Relaxed structures: AgIn3P2Se2

In AgIn3P2Se2, every Ag atom was replaced by Li, Na, Cu or Au. Each began in the structure of AgIn3P2Se2, and the atoms and the lattice relaxed within its symmetry.

AgIn3P2Se2 (P-4m2), relaxed in OFR2 (VASP):
{"group": "P-4m2", "cell": {"a": 4.176, "c": 12.12}, "sites": [["Ag", "1a", 0, 0, 0], ["In", "1d", 0, 0, 0.5], ["In", "2f", 0.5, 0.5, 0.259], ["P", "2g", 0, 0.5, 0.3792], ["Se", "2g", 0, 0.5, 0.8701]]}

LiIn3P2Se2 (P-4m2), relaxed in PBEsol (our DFT code):
{"group": "P-4m2", "cell": {"a": 4.155, "c": 11.834}, "sites": [["In", "1d", 0, 0, 0.5], ["In", "2f", 0.5, 0.5, 0.2522], ["Li", "1a", 0, 0, 0], ["P", "2g", 0, 0.5, 0.376], ["Se", "2g", 0, 0.5, 0.8804]]}

LiIn3P2Se2 (P-4m2), relaxed in LDA (GPAW):
{"group": "P-4m2", "cell": {"a": 4.113, "c": 11.672}, "sites": [["In", "1d", 0, 0, 0.5], ["In", "2f", 0.5, 0.5, 0.2514], ["Li", "1a", 0, 0, 0], ["P", "2g", 0, 0.5, 0.3755], ["Se", "2g", 0, 0.5, 0.8817]]}

LiIn3P2Se2 (P-4m2), relaxed in OFR2 (VASP):
{"group": "P-4m2", "cell": {"a": 4.152, "c": 11.826}, "sites": [["In", "1d", 0, 0, 0.5], ["In", "2f", 0.5, 0.5, 0.2515], ["Li", "1a", 0, 0, 0], ["P", "2g", 0, 0.5, 0.3756], ["Se", "2g", 0, 0.5, 0.881]]}

NaIn3P2Se2 (P-4m2), relaxed in PBEsol (our DFT code):
{"group": "P-4m2", "cell": {"a": 4.167, "c": 12.811}, "sites": [["In", "1d", 0, 0, 0.5], ["In", "2f", 0.5, 0.5, 0.2719], ["Na", "1a", 0, 0, 0], ["P", "2g", 0, 0.5, 0.3858], ["Se", "2g", 0, 0.5, 0.8497]]}

NaIn3P2Se2 (P-4m2), relaxed in LDA (GPAW):
{"group": "P-4m2", "cell": {"a": 4.12, "c": 12.626}, "sites": [["In", "1d", 0, 0, 0.5], ["In", "2f", 0.5, 0.5, 0.2707], ["Na", "1a", 0, 0, 0], ["P", "2g", 0, 0.5, 0.3852], ["Se", "2g", 0, 0.5, 0.8516]]}

NaIn3P2Se2 (P-4m2), relaxed in OFR2 (VASP):
{"group": "P-4m2", "cell": {"a": 4.166, "c": 12.753}, "sites": [["In", "1d", 0, 0, 0.5], ["In", "2f", 0.5, 0.5, 0.2705], ["Na", "1a", 0, 0, 0], ["P", "2g", 0, 0.5, 0.3851], ["Se", "2g", 0, 0.5, 0.8515]]}

CuIn3P2Se2 (P-4m2), relaxed in OFR2 (VASP):
{"group": "P-4m2", "cell": {"a": 4.139, "c": 11.586}, "sites": [["Cu", "1a", 0, 0, 0], ["In", "1d", 0, 0, 0.5], ["In", "2f", 0.5, 0.5, 0.2451], ["P", "2g", 0, 0.5, 0.3721], ["Se", "2g", 0, 0.5, 0.8934]]}

AuIn3P2Se2 (P-4m2), unstable to distortion according to a learned potential, relaxed in PBEsol (our DFT code):
{"group": "P-4m2", "cell": {"a": 4.191, "c": 11.966}, "sites": [["Au", "1a", 0, 0, 0], ["In", "1d", 0, 0, 0.5], ["In", "2f", 0.5, 0.5, 0.2569], ["P", "2g", 0, 0.5, 0.378], ["Se", "2g", 0, 0.5, 0.8757]]}

AuIn3P2Se2 (P-4m2), unstable to distortion according to a learned potential, relaxed in LDA (GPAW):
{"group": "P-4m2", "cell": {"a": 4.149, "c": 11.862}, "sites": [["Au", "1a", 0, 0, 0], ["In", "1d", 0, 0, 0.5], ["In", "2f", 0.5, 0.5, 0.2574], ["P", "2g", 0, 0.5, 0.3782], ["Se", "2g", 0, 0.5, 0.8748]]}

AuIn3P2Se2 (P-4m2), unstable to distortion according to a learned potential, relaxed in OFR2 (VASP):
{"group": "P-4m2", "cell": {"a": 4.19, "c": 11.998}, "sites": [["Au", "1a", 0, 0, 0], ["In", "1d", 0, 0, 0.5], ["In", "2f", 0.5, 0.5, 0.2571], ["P", "2g", 0, 0.5, 0.3781], ["Se", "2g", 0, 0.5, 0.8742]]}

AuIn3P2Se2 (P-4m2), held on the lattice of AgIn3P2Se2, relaxed in r2SCAN (our DFT code):
{"group": "P-4m2", "cell": {"a": 4.194, "c": 12.237}, "sites": [["Au", "1a", 0, 0, 0], ["In", "1d", 0, 0, 0.5], ["In", "2f", 0.5, 0.5, 0.2581], ["P", "2g", 0, 0.5, 0.3786], ["Se", "2g", 0, 0.5, 0.8723]]}

AuIn3P2Se2 (P-4m2), held on the lattice of AgIn3P2Se2, relaxed in PBEsol (our DFT code):
{"group": "P-4m2", "cell": {"a": 4.178, "c": 12.073}, "sites": [["Au", "1a", 0, 0, 0], ["In", "1d", 0, 0, 0.5], ["In", "2f", 0.5, 0.5, 0.257], ["P", "2g", 0, 0.5, 0.3781], ["Se", "2g", 0, 0.5, 0.8754]]}

AuIn3P2Se2 (P-4m2), held on the lattice of AgIn3P2Se2, relaxed in LDA (GPAW):
{"group": "P-4m2", "cell": {"a": 4.135, "c": 11.92}, "sites": [["Au", "1a", 0, 0, 0], ["In", "1d", 0, 0, 0.5], ["In", "2f", 0.5, 0.5, 0.2575], ["P", "2g", 0, 0.5, 0.3782], ["Se", "2g", 0, 0.5, 0.8746]]}

AuIn3P2Se2 (P-4m2), held on the lattice of AgIn3P2Se2, relaxed in OFR2 (VASP):
{"group": "P-4m2", "cell": {"a": 4.176, "c": 12.121}, "sites": [["Au", "1a", 0, 0, 0], ["In", "1d", 0, 0, 0.5], ["In", "2f", 0.5, 0.5, 0.2573], ["P", "2g", 0, 0.5, 0.3782], ["Se", "2g", 0, 0.5, 0.8738]]}
